Relaxed structures from a DFT study of these cases:
- MoCl5 adsorbed on a full inhibitor layer of HCOOH (bound by HCOOH + NH2* → CHO2* + NH3; 4.3 per nm²) on amorphous Si3N4 with 4.3 NH2 and 4.3 NH per nm²
- the reaction N-H* + MoCl5 → N-MoCl4* + HCl at a full inhibitor layer of HCOOH (bound by HCOOH + NH2* → CHO2* + NH3; 4.3 per nm²) on amorphous Si3N4 with 4.3 NH2 and 4.3 NH per nm²
- the reaction [CHO2]* + MoCl5 → Cl* + [CHO2]MoCl4 at a full inhibitor layer of HCOOH (bound by HCOOH + NH2* → CHO2* + NH3; 4.3 per nm²) on amorphous Si3N4 with 4.3 NH2 and 4.3 NH per nm²
- MoCl5 adsorbed on a full inhibitor layer of HCOOH (bound by HCOOH + NH2* → CHO2* + NH3; 4.3 per nm²), less one molecule per cell, on amorphous Si3N4 with 4.3 NH2 and 4.3 NH per nm²
- the reaction N-H* + MoCl5 → N-MoCl4* + HCl at a full inhibitor layer of HCOOH (bound by HCOOH + NH2* → CHO2* + NH3; 4.3 per nm²), less one molecule per cell, on amorphous Si3N4 with 4.3 NH2 and 4.3 NH per nm²
- the reaction [CHO2]* + MoCl5 → Cl* + [CHO2]MoCl4 at a full inhibitor layer of HCOOH (bound by HCOOH + NH2* → CHO2* + NH3; 4.3 per nm²), less one molecule per cell, on amorphous Si3N4 with 4.3 NH2 and 4.3 NH per nm²

They can include metastable forms and reference structures, such as a clean host or a free molecule. Learned potentials proposed many of the starting structures, and made any amorphous part.

A slab (C3ClH23N42O6Si31), relaxed in r2SCAN+rVV10 with the first 39 atoms held:
106
Lattice="10.7284 0 0 0.5929 10.8538 0 0 0 25" pbc="T T F"
H 2.188 4.547 6
H 5.754 2.33 6.18
H 10.494 4.261 6.169
H 3.997 7.335 6.398
H 6.981 8.052 6.418
H 3.483 2.948 6.589
H 6.258 10.457 6.727
H 5.228 4.859 6.786
Si 1.007 4.577 6.898
H 1.956 8.568 7.009
H 10.335 1.802 7.179
N 3.734 6.919 7.282
Si 5.192 1.868 7.478
N 3.711 2.662 7.536
N 8.811 6.255 7.483
H 2.967 10.382 7.474
N 5.474 0.144 7.553
H 8.732 0.884 7.606
H 11.187 8.916 7.608
N 0.959 6.191 7.706
Si 7.428 7.49 7.714
N 8.138 0.096 7.828
Si 4.791 5.75 7.882
Si 2.231 7.385 7.867
N 10.335 8.554 8.019
N 1.193 3.546 8.275
Si 10.277 6.88 8.401
N 3.258 10.443 8.433
Si 10.619 2.415 8.501
N 6.178 6.616 8.522
Si 6.697 0.455 8.707
N 6.376 2.136 8.839
Si 2.889 3.427 8.774
Si 9.291 9.658 8.783
Si 8.696 4.95 8.914
N 7.897 8.588 8.904
N 9.094 3.269 8.985
N 3.942 4.813 9.137
N 2.371 7.853 9.543
Si 2.265 0.798 9.612
N 0.542 1.146 9.572
Si 3.48 9.264 9.636
Si 7.496 3.03 9.841
N 9.805 5.954 9.79
N 7.268 4.738 9.88
N 3.1 2.254 9.978
N 4.977 8.643 10.03
Si 6.638 8.916 10.036
Si 6.416 6.194 10.216
N 7.099 10.529 10.338
N 9.64 10.532 10.316
Si 3.922 5.101 10.823
N 3.418 10.566 10.808
Si 10.527 0.258 10.9
Si 1.951 7.077 11.111
N 7.046 7.581 11.08
N 5.002 6.297 11.237
N 2.289 5.346 11.269
N 7.803 2.473 11.468
Si 10.017 5.754 11.458
Si 8.414 10.343 11.508
Si 3.685 2.45 11.595
N 4.647 3.803 11.595
Si 4.687 7.945 11.636
N 0.96 9.669 11.601
N 11.097 7.054 11.769
N 10.508 4.12 11.877
N 4.754 1.267 12.22
N 3.023 7.994 12.155
N 10.497 1.349 12.291
Si 9.434 2.744 12.273
Si 1.452 4.237 12.331
Si 4.382 10.713 12.253
Si 10.624 8.579 12.439
N 8.942 8.862 12.358
N 2.217 2.697 12.498
H 5.091 4.019 12.486
N 8.663 5.981 12.482
Si 7.924 7.495 12.511
Si 6.459 1.787 12.579
N 5.271 9.279 12.608
N 7.392 0.392 12.896
Si 2.126 9.367 12.851
Si 1.322 1.398 13.182
N 2.941 10.832 13.308
H 8.839 5.555 13.388
H 5.46 9.13 13.592
H 7.865 10.675 13.723
N 6.16 2.869 13.855
O 9.02 3.062 13.858
O 1.675 4.858 13.885
N 0.839 8.843 13.876
H 6.877 3.403 14.318
H 5.358 2.7 14.447
Cl 6.959 7.456 14.356
H 9.183 1.194 14.701
O 0.875 1.841 14.737
O 10.549 5.848 14.717
H 0.875 8.223 14.67
C 0.964 5.485 14.81
C 8.967 2.242 14.939
O 2.962 2.206 15.531
C 1.774 2.166 15.686
H 1.575 5.645 15.712
O 8.684 2.659 16.021
H 1.258 2.398 16.628

A molecule (CCl4HMoO2, net moment 1 μB), relaxed in r2SCAN+rVV10:
9
CCl4HMoO2
O -1.695 -1.606 -1.942
C -1.413 -0.907 -1.035
O -0.094 -0.562 -0.76
H -2.087 -0.437 -0.3
Mo 0.842 0.442 0.482
Cl 2.828 -0.103 -0.543
Cl -1.202 0.951 1.483
Cl 1.574 -0.4 2.421
Cl 1.246 2.622 0.194
